Relaxed crystal structures

SrBeSi2N4 (P-62c), relaxed in PBE:
{"group": "P-62c", "cell": {"a": 4.891, "c": 9.489}, "sites": [["Sr", "2d", "2/3", "1/3", 0.25], ["Be", "2a", 0, 0, 0], ["Si", "4f", "1/3", "2/3", 0.07], ["N", "2c", "1/3", "2/3", 0.25], ["N", "6g", 0.3362, 0, 0]]}

SrSi2O2N2 (Cmc21), relaxed in PBE:
{"group": "Cmc2_1", "cell": {"a": 14.235, "b": 5.245, "c": 4.771}, "sites": [["Sr", "4a", 0, 0.7384, 0.21], ["Si", "8b", 0.1969, 0.1672, 0.2625], ["N", "8b", 0.2156, 0.1369, 0.623], ["O", "8b", 0.0895, 0.2556, 0.2016]]}

SrCN3H3 (P63/m), relaxed in PBE:
{"group": "P6_3/m", "cell": {"a": 5.449, "c": 7.265}, "sites": [["Sr", "2b", 0, 0, 0], ["C", "2c", "1/3", "2/3", 0.25], ["N", "6h", 0.3042, 0.4028, 0.25], ["H", "6h", 0.5051, 0.4311, 0.25]]}

SrP2N4 (P6322), relaxed in PBE:
{"group": "P6_322", "cell": {"a": 4.924, "c": 8.457}, "sites": [["Sr", "2b", 0, 0, 0.25], ["P", "4f", "1/3", "2/3", 0.0579], ["N", "2c", "1/3", "2/3", 0.25], ["N", "6g", 0.6326, 0, 0]]}

SrP2O3N2 (Pmn21), relaxed in PBE:
{"group": "Pmn2_1", "cell": {"a": 7.422, "b": 6.396, "c": 4.748}, "sites": [["Sr", "2a", 0, 0.6013, 0.81], ["P", "4b", 0.212, 0.1251, -0.1343], ["N", "4b", 0.2914, 0.081, 0.1744], ["O", "4b", 0.2936, 0.328, 0.7508], ["O", "2a", 0, 0.1976, -0.0856]]}

SrP2O3N2 (Pmc21), relaxed in PBE:
{"group": "Pmc2_1", "cell": {"a": 7.465, "b": 6.225, "c": 5.003}, "sites": [["Sr", "2b", 0.5, 0.309, 0.42], ["P", "4c", 0.2058, 0.1343, -0.0806], ["N", "4c", 0.2474, 0.0682, 0.2256], ["O", "4c", 0.3156, 0.3347, 0.8532], ["O", "2a", 0, 0.2111, 0.8835]]}

CaP2O3N2 (Pmc21), relaxed in PBE:
{"group": "Pmc2_1", "cell": {"a": 7.312, "b": 5.907, "c": 4.954}, "sites": [["Ca", "2b", 0.5, 0.3154, 0.42], ["P", "4c", 0.2121, 0.1383, -0.0997], ["N", "4c", 0.2586, 0.0801, 0.2124], ["O", "4c", 0.3171, 0.3502, 0.8168], ["O", "2a", 0, 0.2082, 0.8637]]}

SrSi2O2N2 (P21), relaxed in PBE:
{"group": "P2_1", "cell": {"a": 7.167, "b": 4.782, "c": 5.545, "beta": 100.25}, "sites": [["Sr", "2a", 0.0691, 0.21, 0.7871], ["Si", "2a", 0.3912, 0.2956, 0.3799], ["Si", "2a", 0.4035, 0.7852, 0.0747], ["N", "2a", 0.4644, 0.6419, 0.3674], ["N", "2a", 0.4385, 0.1466, 0.1038], ["O", "2a", 0.1664, 0.2673, 0.3885], ["O", "2a", 0.1836, 0.721, 0.9578]]}

SrAlSiN3 (Cc), relaxed in PBE:
{"group": "Cc", "cell": {"a": 9.95, "b": 5.802, "c": 5.193, "beta": 90.07}, "sites": [["Sr", "4a", 0, 0.688, 0.25], ["Si", "4a", 0.1747, 0.1501, 0.2638], ["Al", "4a", 0.8207, 0.1527, 0.2709], ["N", "4a", 0.2234, 0.1083, 0.5949], ["N", "4a", 0.7684, 0.1306, 0.6214], ["N", "4a", 0.0047, 0.2108, 0.2481]]}

SrP2O3N2 (Cm), relaxed in PBE:
{"group": "Cm", "cell": {"a": 5.085, "b": 8.246, "c": 5.262, "beta": 96.69}, "sites": [["Sr", "2a", 0.99, 0, 0.585], ["P", "4b", 0.0789, 0.3223, 0.0717], ["O", "4b", 0.1129, 0.3277, 0.3622], ["O", "2a", 0.4644, 0, -0.0409], ["N", "4b", 0.8544, 0.1976, -0.0556]]}
